Relaxed structures: Cmcm CaSO4(100) on I41/amd YPO4(100)

1 cell of CaSO4(100) on 1 of YPO4(100), with [010] along [001]; the film is strained by −1.6% and −2.6% in the plane and +1.1% along its normal. The learned potential PET-MAD placed the film on the substrate, for up to three pairs of terminations. DFT then relaxed up to 6 Å on each side of the interface, with the rest of the substrate held and the rest of the film rigid, and the same atoms of each slab alone.

The interface (12 Ca, 96 O, 12 P, 12 S and 12 Y atoms), relaxed in r2SCAN+rVV10:
144
Lattice="6.0219 0 0 0 6.8611 0 0 0 53.76" pbc="T T F"
O 5.505 0 6.593
O 5.03 3.429 6.593
P 4.497 0 7.714
O 3.492 1.186 7.704
O 1.023 2.244 7.703
P 0.017 3.431 7.713
O 1.021 4.618 7.7
O 3.493 5.674 7.701
Y 1.41 0 7.835
Y 3.103 3.431 7.837
O 5.149 3.432 9.003
O 5.389 6.86 9.002
O 2.481 3.433 10.02
O 2.033 6.859 10.02
P 3.001 0 11.22
Y 6.004 0.001 11.217
O 3.956 1.206 11.222
O 0.559 2.226 11.222
P 1.514 3.431 11.222
Y 4.534 3.432 11.216
O 0.558 4.636 11.225
O 3.958 5.656 11.224
O 2.054 0 12.431
O 2.462 3.431 12.431
O 5.473 0 13.455
O 5.065 3.431 13.455
Y 1.505 0 14.658
P 4.516 0 14.658
O 3.56 1.204 14.658
O 0.956 2.227 14.658
P 0 3.431 14.658
Y 3.011 3.431 14.658
O 0.956 4.634 14.658
O 3.56 5.658 14.658
O 5.473 0 15.862
O 5.065 3.431 15.862
O 2.054 0 16.885
O 2.462 3.431 16.885
Y 0 0 18.089
P 3.011 0 18.089
O 3.967 1.204 18.089
O 0.549 2.227 18.089
P 1.505 3.431 18.089
Y 4.516 3.431 18.089
O 0.549 4.634 18.089
O 3.967 5.658 18.089
O 2.054 0 19.292
O 2.462 3.431 19.292
O 5.473 0 20.316
O 5.065 3.431 20.316
Y 1.509 0.001 21.523
P 4.519 0.001 21.524
O 3.56 1.205 21.524
O 0.956 2.226 21.525
Y 3.007 3.431 21.523
P 6.02 3.431 21.523
O 0.956 4.636 21.524
O 3.56 5.657 21.525
O 5.48 0.001 22.728
O 5.058 3.432 22.728
O 2.065 0.003 23.749
O 2.452 3.434 23.748
Y 0.015 0.003 24.949
Y 4.502 3.434 24.948
P 3.006 0.003 24.975
O 3.981 1.203 24.973
O 0.536 2.233 24.973
P 1.511 3.434 24.974
O 0.536 4.634 24.973
O 3.981 5.664 24.974
O 2.037 0.004 26.16
O 2.48 3.434 26.159
O 5.403 0.006 27.256
O 5.137 3.435 27.254
Ca 1.476 0.006 28.426
S 4.469 0.005 28.409
O 3.587 1.186 28.376
O 0.93 2.256 28.375
S 0.049 3.437 28.407
Ca 3.041 3.436 28.424
O 0.931 4.617 28.373
O 3.587 5.686 28.376
O 5.295 0.005 29.629
O 5.245 3.438 29.628
O 2.266 0.007 30.739
O 2.251 3.439 30.736
S 1.386 0.008 31.926
Ca 4.411 0.008 31.929
O 0.499 1.187 31.917
O 4.019 2.259 31.913
Ca 0.107 3.438 31.925
S 3.132 3.437 31.923
O 4.017 4.617 31.917
O 0.501 5.69 31.921
O 2.236 0.012 33.13
O 2.283 3.435 33.127
O 5.288 3.439 34.249
O 5.246 0.006 34.254
Ca 1.387 0.008 35.446
S 4.385 0.007 35.446
O 3.508 1.198 35.444
O 1.006 2.251 35.449
S 0.13 3.44 35.441
Ca 3.128 3.441 35.445
O 1.004 4.626 35.448
O 3.511 5.684 35.446
O 5.247 0.012 36.64
O 5.294 3.435 36.637
O 2.236 0.006 37.764
O 2.277 3.439 37.76
S 1.374 0.007 38.957
Ca 4.398 0.008 38.957
O 0.497 1.198 38.955
O 4.016 2.251 38.959
Ca 0.117 3.441 38.956
S 3.141 3.44 38.951
O 4.014 4.626 38.959
O 0.501 5.684 38.957
O 2.283 3.435 40.148
O 2.236 0.012 40.15
O 5.246 0.006 41.275
O 5.288 3.439 41.27
Ca 1.396 0.01 42.491
S 4.395 0.008 42.473
O 3.511 1.187 42.486
O 1.003 2.261 42.482
S 0.118 3.439 42.469
Ca 3.116 3.439 42.487
O 1.003 4.618 42.483
O 3.51 5.691 42.491
O 5.27 0.01 43.663
O 5.266 3.438 43.659
O 2.138 0.011 44.789
O 2.375 3.441 44.787
Ca 4.354 0.013 45.882
Ca 0.155 3.443 45.877
S 1.388 0.013 46.078
O 0.468 1.179 46.128
O 4.044 2.276 46.13
S 3.124 3.443 46.077
O 4.044 4.611 46.127
O 0.469 5.706 46.132
O 2.355 0.014 47.162
O 2.157 3.443 47.162

The strained slab of Cmcm CaSO4(100) alone (12 Ca, 48 O and 12 S atoms), relaxed in r2SCAN+rVV10:
72
Lattice="6.0219 0 0 0 6.8611 0 0 0 33.6" pbc="T T F"
O 5.361 0.015 6.844
O 5.18 3.445 6.839
S 4.397 0.014 7.931
O 3.478 1.182 7.884
O 1.042 2.277 7.877
S 0.123 3.445 7.926
O 1.042 4.612 7.877
O 3.478 5.708 7.881
Ca 1.346 0.014 8.114
Ca 3.174 3.445 8.111
O 5.151 0.012 9.22
O 5.392 3.445 9.215
O 2.252 0.011 10.341
O 2.265 3.442 10.338
S 1.379 0.011 11.535
Ca 4.403 0.011 11.513
O 0.493 1.189 11.522
O 4.026 2.263 11.516
Ca 0.116 3.442 11.508
S 3.14 3.44 11.531
O 4.024 4.619 11.521
O 0.495 5.694 11.524
O 2.236 0.013 12.732
O 2.284 3.436 12.729
O 5.247 0.007 13.856
O 5.289 3.441 13.851
Ca 1.388 0.009 15.049
S 4.386 0.008 15.048
O 3.509 1.199 15.047
S 0.131 3.441 15.043
Ca 3.129 3.443 15.047
O 3.512 5.685 15.049
O 1.006 2.253 15.051
O 1.004 4.627 15.051
O 5.247 0.013 16.242
O 5.295 3.436 16.239
O 2.236 0.007 17.366
O 2.278 3.441 17.362
S 1.375 0.008 18.559
Ca 4.399 0.009 18.559
O 0.498 1.199 18.557
O 4.017 2.253 18.562
Ca 0.118 3.443 18.558
S 3.142 3.441 18.553
O 4.015 4.627 18.561
O 0.501 5.685 18.559
O 2.284 3.436 19.75
O 2.236 0.013 19.753
O 5.247 0.007 20.877
O 5.289 3.441 20.872
Ca 1.397 0.011 22.093
S 4.395 0.009 22.076
O 3.511 1.189 22.088
O 1.004 2.262 22.084
S 0.119 3.441 22.071
Ca 3.116 3.441 22.09
O 1.004 4.62 22.085
O 3.511 5.692 22.093
O 5.271 0.011 23.265
O 5.267 3.439 23.261
O 2.138 0.012 24.391
O 2.376 3.442 24.39
Ca 4.355 0.014 25.485
Ca 0.156 3.444 25.48
S 1.388 0.014 25.681
O 0.469 1.181 25.73
O 4.045 2.278 25.733
S 3.125 3.445 25.68
O 4.044 4.612 25.729
O 0.47 5.708 25.734
O 2.356 0.015 26.765
O 2.158 3.445 26.764
